Relaxed surfaces of Cu2MgSiTe4 (I-42m)

Miller indices refer to the conventional cell with roughly a = 6.2 Å, c = 11.8 Å. A slab's termination, or an adsorbate's site, needn't be the most stable one. Unless it was free, the lattice is the bulk crystal's, which may come from another functional.

A (111) slab (12 Cu, 6 Mg, 6 Si and 24 Te atoms), relaxed in r2SCAN with the first 20 atoms held:
48
Lattice="8.6768 0 0 -4.3384 12.5812 0 0 0 26.0605" pbc="T T F"
Te -2.328 12.559 10.756
Te 2.328 12.559 10.756
Cu -2.169 7.566 11.232
Cu 2.169 7.566 11.232
Te 4.338 8.918 11.56
Te 0 8.808 11.858
Mg 0 4.047 12.25
Si 4.338 4.047 12.25
Te 2.328 5.521 12.792
Te 6.349 5.521 12.792
Cu 2.169 0.527 13.268
Cu 6.508 0.527 13.268
Te 4.338 1.879 13.596
Te 0 1.769 13.894
Si 0 9.589 14.287
Mg 4.338 9.589 14.287
Te -2.01 11.063 14.828
Te 2.01 11.063 14.828
Cu 2.169 6.07 15.305
Cu 6.508 6.07 15.305
Te 0 10.955 7.306
Si 0 5.601 7.7
Te 4.338 10.618 7.673
Cu -1.987 9.51 7.806
Cu 1.987 9.51 7.806
Te -1.934 7.15 8.668
Te 1.934 7.15 8.668
Te 0 3.602 9.459
Mg 4.338 6.303 9.706
Cu 2.083 2.288 9.794
Cu 6.594 2.288 9.794
Te 4.338 3.454 9.782
Mg 0 11.032 10.027
Si 4.338 11.12 10.122
Te 0 7.537 15.754
Te 4.338 7.34 15.966
Si 0 2.614 16.321
Mg 4.338 2.47 16.399
Te 2.015 4.042 16.908
Te 6.662 4.042 16.908
Mg 0 9.919 17.447
Cu -2.224 11.729 17.365
Cu 2.224 11.729 17.365
Te 0 0.585 17.84
Si 4.338 8.838 17.968
Te 4.338 0.277 18.152
Te -2.355 9.682 19.08
Te 2.355 9.682 19.08

A (111) slab (12 Cu, 6 Mg, 6 Si and 24 Te atoms), relaxed in r2SCAN with the first 20 atoms held:
48
Lattice="8.6768 0 0 -4.3384 12.5812 0 0 0 26.0605" pbc="T T F"
Te -2.328 12.559 10.756
Te 2.328 12.559 10.756
Cu -2.169 7.566 11.232
Cu 2.169 7.566 11.232
Te 4.338 8.918 11.56
Te 0 8.808 11.858
Mg 0 4.047 12.25
Si 4.338 4.047 12.25
Te 2.328 5.521 12.792
Te 6.349 5.521 12.792
Cu 2.169 0.527 13.268
Cu 6.508 0.527 13.268
Te 4.338 1.879 13.596
Te 0 1.769 13.894
Si 0 9.589 14.287
Mg 4.338 9.589 14.287
Te -2.01 11.063 14.828
Te 2.01 11.063 14.828
Cu 2.169 6.07 15.305
Cu 6.508 6.07 15.305
Te 0 10.72 7.272
Si 0 5.627 7.719
Te 4.338 10.588 7.708
Cu -2.068 9.487 7.832
Cu 2.068 9.487 7.832
Te -1.961 7.125 8.668
Te 1.961 7.125 8.668
Te 0 3.609 9.459
Mg 4.338 6.279 9.74
Cu 2.076 2.292 9.802
Cu 6.601 2.292 9.802
Te 4.338 3.437 9.78
Mg 0 11.022 9.992
Si 4.338 11.123 10.137
Te 0 7.529 15.746
Te 4.338 7.34 15.96
Si 0 2.599 16.328
Mg 4.338 2.46 16.407
Te 2.014 4.034 16.901
Te 6.663 4.034 16.901
Cu -2.206 11.724 17.368
Cu 2.206 11.724 17.368
Mg 0 9.902 17.462
Te 0 0.545 17.808
Si 4.338 8.818 17.981
Te 4.338 0.258 18.143
Te -2.354 9.671 19.08
Te 2.354 9.671 19.08

A (211) slab (8 Cu, 4 Mg, 4 Si and 16 Te atoms), relaxed in r2SCAN with the first 12 atoms held:
32
Lattice="7.3272 0 0 -0.3791 11.3504 0 0 0 24.5512" pbc="T T F"
Te 4.834 5.587 10.348
Mg 2.19 6.461 10.71
Te 3.493 1.603 10.876
Cu 1.095 2.402 11.378
Te 2.077 9.054 11.782
Si 6.948 9.692 12.046
Te 0.924 4.712 12.505
Cu 5.853 5.632 12.714
Te 0.075 0.698 13.021
Mg 4.758 1.572 13.382
Te 5.682 8.064 13.548
Cu 3.285 8.863 14.05
Te 3.633 3.175 7.109
Te 2.3 9.571 7.655
Cu 1.709 4.461 8.069
Te 1.025 6.938 8.153
Mg 0.994 0.067 8.95
Te 0.005 2.761 9.013
Si 4.776 3.236 9.268
Cu 6.237 7.388 9.332
Te 5.72 9.816 9.83
Cu 3.097 10.529 9.891
Te 4.646 4.185 14.407
Si 2.157 4.796 14.752
Te 3.17 11.149 15.227
Cu 0.959 0.805 15.507
Mg 0.248 8.65 15.464
Te 2.467 7.09 15.812
Cu 6.097 2.884 16.025
Si 5.555 0.779 16.494
Te 1.202 3.225 16.468
Te 6.922 10.555 17.35

A (323) slab (14 Cu, 7 Mg, 7 Si and 28 Te atoms), relaxed in r2SCAN with the first 22 atoms held:
56
Lattice="11.3567 0 0 -4.4828 12.5304 0 0 0 25.1246" pbc="T T F"
Te 4.923 7.052 10.585
Mg 1.902 10.752 10.674
Te 0.94 8.121 10.879
Te -2.997 9.673 11.08
Cu -2.119 12.096 11.065
Si 9.699 0.909 11.455
Te 4.497 11.006 11.717
Cu 5.678 2.253 11.846
Te 0.196 12.428 12.147
Mg 1.657 3.597 12.236
Te 0.695 0.967 12.441
Te 8.115 2.519 12.642
Cu 8.993 4.941 12.627
Si 4.972 6.285 13.017
Te 4.253 3.851 13.279
Cu 0.951 7.629 13.408
Te -0.049 5.273 13.709
Mg -3.07 8.973 13.798
Te 7.325 6.342 14.003
Te 3.387 7.894 14.204
Cu 4.266 10.317 14.189
Si 0.245 11.661 14.579
Te -1.379 8.57 7.403
Te 5.063 9.822 7.727
Cu -0.074 10.642 7.947
Te 2.438 11.211 7.908
Si 3.438 2.534 7.967
Te 2.815 0.02 8.534
Cu 7.423 0.955 8.677
Mg 7.009 11.616 8.729
Te 9.873 1.484 8.999
Te 5.71 2.65 9.263
Cu -0.56 3.798 9.386
Te 1.899 4.085 9.455
Si -1.394 8.065 9.783
Te 9.237 5.614 10.109
Cu 2.555 6.397 10.063
Cu 5.91 9.511 10.125
Mg 6.645 4.817 10.688
Te -0.465 9.183 14.839
Cu 0.811 0.519 15.013
Te 6.563 10.621 15.277
Mg 7.811 1.933 15.489
Te 2.556 11.717 15.593
Cu 4.002 3.148 15.797
Te 3.219 0.679 15.893
Si -0.065 4.355 16.105
Mg 4.211 6.042 16.317
Te 10.518 1.967 16.36
Cu 7.306 6.123 16.639
Cu -1.939 7.982 16.587
Si 7.359 8.799 16.863
Te 6.24 3.729 16.978
Te 2.195 4.366 17.257
Te -1.576 5.745 17.593
Te 5.702 7.583 18.197

A (112) slab (6 Cu, 3 Mg, 3 Si and 12 Te atoms), relaxed in r2SCAN with the first 8 atoms held:
24
Lattice="7.3272 0 0 0 8.6768 0 0 0 22.2584" pbc="T T F"
Mg 2.19 0 10.656
Cu 5.853 2.169 10.656
Si 2.19 4.338 10.656
Cu 5.853 6.508 10.656
Te 7.061 4.338 11.346
Te 6.873 0 11.602
Te 3.455 2.328 11.586
Te 3.455 6.349 11.586
Si 5.014 0 6.717
Te 2.627 0 7.834
Cu 1.289 2.09 7.842
Cu 1.289 6.587 7.842
Te 6.156 1.966 8.059
Te 2.403 4.338 8.12
Te 6.156 6.711 8.059
Mg 5.085 4.338 8.966
Si 6.946 0 14.177
Cu 3.298 2.163 14.222
Cu 3.298 6.514 14.222
Mg 6.852 4.338 14.276
Te 4.518 0 15.015
Te 0.859 1.99 15.138
Te 0.859 6.687 15.138
Te 4.261 4.338 15.207

A (112) slab (6 Cu, 3 Mg, 3 Si and 12 Te atoms), relaxed in r2SCAN with the first 8 atoms held:
24
Lattice="7.3272 0 0 0 8.6768 0 0 0 22.2584" pbc="T T F"
Mg 2.19 0 10.656
Cu 5.853 2.169 10.656
Si 2.19 4.338 10.656
Cu 5.853 6.508 10.656
Te 7.061 4.338 11.346
Te 6.873 0 11.602
Te 3.455 2.328 11.586
Te 3.455 6.349 11.586
Si 5.042 0 6.81
Te 2.636 0 7.829
Cu 1.318 2.089 7.861
Cu 1.318 6.587 7.861
Te 6.178 1.989 8.056
Te 2.411 4.338 8.131
Te 6.178 6.688 8.056
Mg 5.082 4.338 8.978
Si 6.911 0 14.178
Cu 3.271 2.151 14.203
Cu 3.271 6.526 14.203
Mg 6.823 4.338 14.273
Te 4.487 0 14.966
Te 0.833 1.993 15.125
Te 4.202 4.338 15.126
Te 0.833 6.684 15.125

A (101) slab (12 Cu, 6 Mg, 6 Si and 24 Te atoms), relaxed in r2SCAN:
48
Lattice="6.1354 0 0 0 13.3082 0 0 0 30.6535" pbc="T T F"
Te 4.642 4.472 7.841
Te 1.643 11.415 7.979
Te 1.445 7.167 9.04
Mg 1.238 0.684 9.11
Cu 0.422 9.463 9.103
Te 4.436 0.594 9.224
Cu 3.27 2.834 9.166
Si 5.946 5.356 9.712
Si 3.137 11.787 9.944
Te 4.444 9.69 10.44
Te 1.245 3.289 10.555
Cu 2.846 7.73 11.095
Cu 5.945 1.23 11.283
Te 4.635 5.997 11.828
Te 1.597 12.647 11.886
Mg 6.077 10.439 12.574
Mg 3.054 3.862 12.65
Te 1.578 8.296 13.292
Te 4.615 1.667 13.421
Cu 6.042 6.442 13.93
Cu 2.95 13.116 14.026
Te 4.4 11.109 14.725
Te 1.346 4.477 14.8
Si 3.006 9.04 15.27
Si 6.074 2.437 15.384
Te 1.332 0.368 15.929
Te 4.414 7 15.853
Cu 6.018 11.669 16.628
Cu 2.974 5.035 16.723
Te 1.547 9.809 17.233
Te 4.646 3.181 17.361
Mg 6.122 7.615 18.003
Mg 3.009 1.037 18.08
Te 1.567 5.48 18.826
Te 4.665 12.137 18.767
Cu 2.877 10.247 19.37
Cu 5.914 3.747 19.558
Te 4.313 8.187 20.098
Te 1.377 1.786 20.213
Si 0.069 12.998 20.71
Si 2.878 6.12 20.941
Te 1.368 10.882 21.429
Cu 0.203 8.642 21.488
Mg 4.306 10.792 21.544
Cu 3.49 2.014 21.55
Te 4.513 4.309 21.613
Te 4.711 0.062 22.675
Te 1.574 7.004 22.812

A (111) slab (24 Cu, 12 Mg, 12 Si and 48 Te atoms), relaxed in r2SCAN with the first 34 atoms held:
96
Lattice="13.3082 0 0 5.6572 16.4056 0 0 0 26.5369" pbc="T T F"
Te 4.501 3.037 11.232
Te 7.33 11.24 11.232
Si 11.894 0.488 11.625
Mg 13.308 4.589 11.625
Si 14.722 8.691 11.625
Mg 16.137 12.792 11.625
Te 13.943 1.908 12.167
Te 15.461 6.309 12.167
Te 16.772 10.111 12.167
Te 18.289 14.512 12.167
Cu 9.274 3.686 12.643
Cu 10.688 7.787 12.643
Cu 12.103 11.888 12.643
Cu 13.517 15.99 12.643
Te 9.845 1.194 12.97
Te 12.673 9.397 12.97
Te 11.155 5.331 13.268
Te 13.984 13.534 13.268
Si 5.24 2.782 13.661
Mg 6.654 6.884 13.661
Si 8.068 10.985 13.661
Mg 9.483 15.086 13.661
Te 5.978 0.401 14.203
Te 7.289 4.202 14.203
Te 8.807 8.604 14.203
Te 10.118 12.405 14.203
Cu 1.206 1.879 14.679
Cu 2.62 5.98 14.679
Cu 4.034 10.082 14.679
Cu 5.448 14.183 14.679
Te 3.191 3.489 15.007
Te 6.019 11.692 15.007
Te 4.501 7.626 15.305
Te 7.33 15.829 15.305
Te 10.15 15.107 7.162
Te 3.786 5.835 7.651
Te 6.782 13.877 7.692
Te 2.766 1.96 8.059
Te 5.407 10.138 8.073
Si 4.976 12.501 8.718
Si 2.205 4.299 8.796
Te 12.989 4.894 8.8
Te 15.772 13.078 8.795
Mg 6.597 16.402 8.91
Te 11.471 0.732 9.146
Si 7.997 6.401 9.132
Mg 3.654 8.206 9.152
Te 14.212 8.963 9.171
Cu 15.245 15.443 9.334
Cu 11.181 3.241 9.366
Cu 12.36 7.232 9.375
Cu 13.957 11.463 9.386
Si 10.845 14.694 9.416
Te 8.908 4.063 10.032
Te 11.683 12.297 10.017
Te 10.049 7.841 10.083
Te 12.943 16.092 10.075
Cu 3.831 5.417 10.278
Cu 6.626 13.597 10.284
Cu 2.65 1.285 10.597
Cu 5.517 9.457 10.627
Te 6.003 6.925 10.912
Te 8.803 15.172 10.952
Mg 7.242 2.215 11.243
Mg 10.036 10.363 11.159
Si 11.801 5.141 15.726
Mg 10.252 1.097 15.84
Si 14.527 13.329 15.782
Mg 12.885 9.298 15.883
Te 15.273 10.867 16.011
Te 16.667 14.758 16.03
Te 13.877 6.599 16.143
Te 12.582 2.733 16.162
Cu 8.01 4.068 16.737
Cu 6.587 0.104 16.754
Cu 9.176 8.288 16.825
Cu 10.56 12.419 16.833
Mg 7.968 11.019 17.105
Te 9.882 5.796 17.179
Te 12.621 13.993 17.212
Te 8.375 1.7 17.637
Si 5.268 7.212 17.721
Te 10.932 9.998 17.654
Si 8.16 15.699 17.732
Mg 3.898 3.263 17.802
Cu 15.801 9.534 17.98
Cu 17.819 15.633 17.993
Te 4.572 0.594 18.29
Cu 13.92 2.752 18.281
Te 6.105 4.913 18.267
Cu 14.935 5.731 18.255
Te 7.182 8.686 18.458
Te 8.757 13.353 18.467
Te 0.661 0.294 19.217
Te 3.225 7.585 19.23
Te 2.081 3.923 19.838

A (213) slab (10 Cu, 5 Mg, 5 Si and 20 Te atoms), relaxed in r2SCAN with the first 14 atoms held:
40
Lattice="7.3272 0 0 2.5688 13.4766 0 0 0 25.3064" pbc="T T F"
Te 4.871 12.391 10.64
Mg 4.758 3.283 11.099
Te 6.024 0.793 11.393
Cu 1.095 5.378 11.662
Te 2.114 3.037 12.013
Si 4.758 7.473 12.225
Te 6.024 5.29 12.601
Cu 8.422 9.568 12.787
Te 2.302 7.294 12.891
Mg 4.758 11.663 13.35
Te 6.024 9.173 13.644
Cu 5.853 0.281 13.913
Te 9.442 11.417 14.264
Si 2.19 2.376 14.476
Te 7.515 12.922 7.479
Te 1.378 1.575 7.631
Cu 3.856 1.648 7.962
Te 5.149 3.757 8.328
Si 7.642 3.349 8.946
Te 1.404 5.666 9.006
Cu 3.903 5.747 9.181
Te 4.887 8.021 9.742
Si 7.354 12.551 9.865
Cu 3.752 10.265 10.033
Cu 1.025 1.396 10.235
Te 8.593 10.32 10.295
Mg 7.563 7.75 10.674
Te 3.447 0.137 14.931
Te 7.031 2.339 15.125
Cu 5.749 4.712 15.121
Mg 1.89 6.411 15.707
Te 3.421 4.014 15.904
Mg 3.135 13.467 16.089
Cu 5.891 8.493 16.182
Te 6.775 6.199 16.843
Si 2.129 10.436 16.774
Cu 5.48 12.145 16.941
Te 3.441 8.328 17.007
Te 7.069 10.312 17.565
Te 3.334 12.063 18.335

A (215) slab (12 Cu, 6 Mg, 6 Si and 24 Te atoms), relaxed in r2SCAN with the first 19 atoms held:
48
Lattice="11.3567 0 0 -3.0701 10.9339 0 0 0 24.8754" pbc="T T F"
Te 7.969 6.682 10.555
Si 1.413 2.372 10.74
Te -0.94 3.357 10.794
Cu 0.706 9.793 11.188
Te -1.609 10.876 11.516
Mg 3.07 6.28 11.635
Te 0.475 7.324 11.886
Cu 5.434 2.767 12.083
Te 2.997 3.564 12.345
Si 4.727 10.189 12.53
Te 5.445 0.24 12.584
Cu 7.091 6.676 12.978
Te 4.776 7.759 13.306
Mg 9.455 3.163 13.425
Te 6.86 4.206 13.676
Cu -2.608 10.584 13.873
Te 9.382 0.447 14.135
Si -0.245 7.071 14.32
Te 8.759 8.056 14.374
Te -2.332 9.066 7.208
Te 0.018 5.604 7.574
Si -0.468 7.896 8.247
Te 2.182 2.307 8.374
Cu 2.261 4.832 8.364
Si 6.622 5.449 8.675
Te 1.454 9.51 8.668
Te 4.164 6.284 9.016
Cu 3.721 8.7 9.258
Te 6.423 3.035 9.672
Mg 4.289 1.236 9.846
Mg 8.098 9.352 9.771
Cu 8.59 1.891 10.006
Cu -0.894 6.069 9.964
Te 5.464 10.327 10.081
Cu 2.313 3.289 14.823
Te -0.066 4.596 14.982
Mg 4.225 0.028 15.272
Te 1.694 1.011 15.646
Cu 3.829 7.437 15.751
Te 1.303 8.201 15.927
Si 5.999 3.824 16.087
Cu 4.818 10.927 16.118
Te 3.716 4.875 16.229
Mg 6.78 7.385 16.324
Cu 9.437 4.783 16.527
Te 6.001 1.438 16.944
Te 4.902 8.888 17.554
Te 7.402 5.09 17.793

A (321) slab (14 Cu, 7 Mg, 7 Si and 28 Te atoms), relaxed in r2SCAN with the first 21 atoms held:
56
Lattice="7.3272 0 0 1.8106 18.0112 0 0 0 25.7587" pbc="T T F"
Te 2.077 9.51 10.853
Si 6.948 10.18 11.02
Te 3.493 2.006 11.062
Cu 1.095 2.871 11.441
Te 7.023 12.655 11.634
Mg 4.379 13.573 11.862
Te 0.924 5.323 12.213
Cu 5.853 6.264 12.283
Te 4.267 16.296 12.538
Te 5.682 8.793 12.747
Si 1.811 16.966 12.704
Cu 3.285 9.657 13.125
Te 7.403 1.43 13.318
Mg 4.758 2.348 13.546
Te 3.114 12.11 13.897
Cu 8.043 13.05 13.967
Te 4.646 5.072 14.222
Si 2.19 5.741 14.388
Te 7.872 15.579 14.431
Cu 5.474 16.444 14.809
Te 2.265 8.217 15.002
Te 3.399 3.05 7.204
Te 1.052 6.88 7.37
Te 6.882 13.784 7.402
Cu 1.43 4.495 7.878
Te 4.724 17.235 8.014
Si 4.948 14.784 8.347
Cu 6.317 7.308 8.691
Te 5.881 9.857 8.789
Te 7.176 2.896 9.099
Si 4.657 3.457 9.26
Te 3.106 13.35 9.354
Cu 3.725 10.906 9.542
Mg 0.927 0.392 9.593
Cu 7.936 14.188 9.716
Mg 2.001 6.795 9.902
Te 4.709 5.901 10.024
Te 7.975 16.684 10.474
Cu 5.445 17.503 10.503
Mg 6.763 8.86 15.351
Te 3.586 0.888 15.613
Cu 1.193 1.84 15.664
Te 6.737 11.702 15.7
Si 4.344 12.543 16.098
Te 1.162 4.425 16.275
Mg 2.416 16.484 16.261
Cu 6.099 5.306 16.484
Te 4.647 14.962 16.822
Cu 3.777 8.778 16.925
Mg 3.599 5.833 17.097
Cu 1.192 11.605 17.326
Te 7.393 0.74 17.725
Si 4.975 1.468 17.688
Te 5.833 7.593 17.688
Te 3.464 11.119 17.999
Te 5.07 3.827 18.453

A (321) slab (14 Cu, 7 Mg, 7 Si and 28 Te atoms), relaxed in r2SCAN with the first 21 atoms held:
56
Lattice="7.3272 0 0 1.8106 18.0112 0 0 0 25.7587" pbc="T T F"
Te 2.077 9.51 10.853
Si 6.948 10.18 11.02
Te 3.493 2.006 11.062
Cu 1.095 2.871 11.441
Te 7.023 12.655 11.634
Mg 4.379 13.573 11.862
Te 0.924 5.323 12.213
Cu 5.853 6.264 12.283
Te 4.267 16.296 12.538
Te 5.682 8.793 12.747
Si 1.811 16.966 12.704
Cu 3.285 9.657 13.125
Te 7.403 1.43 13.318
Mg 4.758 2.348 13.546
Te 3.114 12.11 13.897
Cu 8.043 13.05 13.967
Te 4.646 5.072 14.222
Si 2.19 5.741 14.388
Te 7.872 15.579 14.431
Cu 5.474 16.444 14.809
Te 2.265 8.217 15.002
Te 3.542 2.941 7.158
Te 0.915 6.664 7.414
Te 6.863 13.723 7.373
Cu 1.572 4.318 7.828
Te 4.76 17.202 8.02
Si 4.95 14.748 8.336
Cu 6.272 7.358 8.725
Te 5.835 9.872 8.815
Te 7.216 2.862 9.112
Si 4.701 3.431 9.257
Te 3.075 13.378 9.361
Mg 0.935 0.339 9.581
Cu 3.697 10.952 9.564
Cu 7.871 14.194 9.691
Mg 1.984 6.785 9.906
Te 4.694 5.878 10.026
Te 7.961 16.68 10.479
Cu 5.437 17.51 10.515
Mg 6.763 8.854 15.352
Te 3.588 0.886 15.612
Cu 1.195 1.832 15.667
Te 6.738 11.697 15.695
Si 4.347 12.538 16.097
Te 1.169 4.418 16.272
Mg 2.422 16.48 16.259
Cu 6.108 5.305 16.482
Te 4.654 14.957 16.817
Cu 3.781 8.771 16.925
Mg 3.608 5.819 17.104
Cu 1.188 11.596 17.328
Te 7.394 0.728 17.725
Si 4.97 1.445 17.705
Te 5.839 7.59 17.686
Te 3.462 11.113 17.996
Te 5.087 3.817 18.445
